Relaxed surfaces of GaP (F-43m)

Miller indices refer to the conventional cell with roughly a = 5.5 Å. A slab's termination, or an adsorbate's site, needn't be the most stable one. Unless it was free, the lattice is the bulk crystal's, which may come from another functional.

A (110) slab with O added as an adsorbate (8 Ga, 1 O and 8 P atoms), relaxed in RPBE with the first 8 atoms held:
17
Lattice="3.9284 5.5555 0 -3.9284 5.5555 0 0 0 19.8325" pbc="T T F"
P -1.964 6.952 5.506
P 1.964 6.952 5.506
Ga 0 0.254 6.163
Ga 0 5.809 6.163
Ga -1.964 8.2 7.569
Ga 1.964 8.2 7.569
P 0 4.039 7.728
P 0 9.594 7.728
P -1.966 6.831 9.614
P 1.959 6.832 9.616
Ga -0.004 10.98 9.705
Ga -0.003 5.413 9.786
Ga -1.876 2.969 11.277
Ga 1.861 2.968 11.274
P -0.008 9.666 11.777
P -0.006 4.229 11.905
O -0.012 10.641 12.949

A (110) slab with O added as an adsorbate (8 Ga, 1 O and 8 P atoms), relaxed in RPBE with the first 8 atoms held:
17
Lattice="3.9284 5.5555 0 -3.9284 5.5555 0 0 0 19.8325" pbc="T T F"
P -1.964 6.952 5.506
P 1.964 6.952 5.506
Ga 0 0.254 6.163
Ga 0 5.809 6.163
Ga -1.964 8.2 7.569
Ga 1.964 8.2 7.569
P 0 4.039 7.728
P 0 9.594 7.728
P -1.965 6.751 9.522
P 1.961 6.896 9.642
Ga 0.014 5.444 9.711
Ga -0.018 11.003 9.711
O -1.957 7.404 10.999
Ga -1.967 3.131 11.249
Ga 1.963 3.595 11.617
P -0.146 4.514 11.929
P 0.142 10.073 11.93

A (110) slab with S added as an adsorbate (8 Ga, 8 P and 1 S atoms), relaxed in RPBE with the first 8 atoms held:
17
Lattice="3.9284 5.5555 0 -3.9284 5.5555 0 0 0 19.8325" pbc="T T F"
P -1.964 6.952 5.506
P 1.964 6.952 5.506
Ga 0 0.254 6.163
Ga 0 5.809 6.163
Ga -1.964 8.2 7.569
Ga 1.964 8.2 7.569
P 0 4.039 7.728
P 0 9.594 7.728
P 1.925 6.789 9.556
P -1.966 6.898 9.654
Ga 0.006 10.994 9.663
Ga -0.065 5.377 9.802
Ga 1.938 3.16 11.261
Ga -1.167 2.198 11.527
P 0.003 9.873 11.776
P -0.054 4.199 11.919
S 3.361 6.02 12.969

A (110) slab with S added as an adsorbate (8 Ga, 8 P and 1 S atoms), relaxed in RPBE with the first 8 atoms held:
17
Lattice="3.9284 5.5555 0 -3.9284 5.5555 0 0 0 19.8325" pbc="T T F"
P -1.964 6.952 5.506
P 1.964 6.952 5.506
Ga 0 0.254 6.163
Ga 0 5.809 6.163
Ga -1.964 8.2 7.569
Ga 1.964 8.2 7.569
P 0 4.039 7.728
P 0 9.594 7.728
P -1.968 6.837 9.624
P 1.968 6.838 9.625
Ga 0 5.441 9.696
Ga 0 10.967 9.793
Ga -1.84 8.485 11.335
Ga 1.828 8.477 11.343
P -0.002 4.132 11.727
P -0.004 9.82 11.926
S 0.008 5.679 13.049

A (110) slab with S added as an adsorbate (8 Ga, 8 P and 1 S atoms), relaxed in RPBE with the first 8 atoms held:
17
Lattice="3.9284 5.5555 0 -3.9284 5.5555 0 0 0 19.8325" pbc="T T F"
P -1.964 6.952 5.506
P 1.964 6.952 5.506
Ga 0 0.254 6.163
Ga 0 5.809 6.163
Ga -1.964 8.2 7.569
Ga 1.964 8.2 7.569
P 0 4.039 7.728
P 0 9.594 7.728
P -1.972 6.765 9.57
P 1.943 6.89 9.625
Ga 0.045 5.387 9.753
Ga -0.059 10.991 9.77
Ga -2.199 3.169 11.135
Ga -1.852 8.257 11.371
P -0.212 9.803 11.861
P -0.467 4.517 11.963
S 0.363 2.7 12.841

A (110) slab (8 Ga and 8 P atoms), relaxed in RPBE with the first 8 atoms held:
16
Lattice="3.9284 5.5555 0 -3.9284 5.5555 0 0 0 19.8325" pbc="T T F"
P -1.964 6.952 5.506
P 1.964 6.952 5.506
Ga 0 0.254 6.163
Ga 0 5.809 6.163
Ga -1.964 8.2 7.569
Ga 1.964 8.2 7.569
P 0 4.039 7.728
P 0 9.594 7.728
P -1.964 6.818 9.606
P 1.964 6.817 9.605
Ga 0 5.422 9.766
Ga 0.001 10.977 9.766
Ga -1.968 3.031 11.172
Ga 1.961 3.033 11.172
P -0.003 4.174 11.83
P -0.002 9.729 11.83
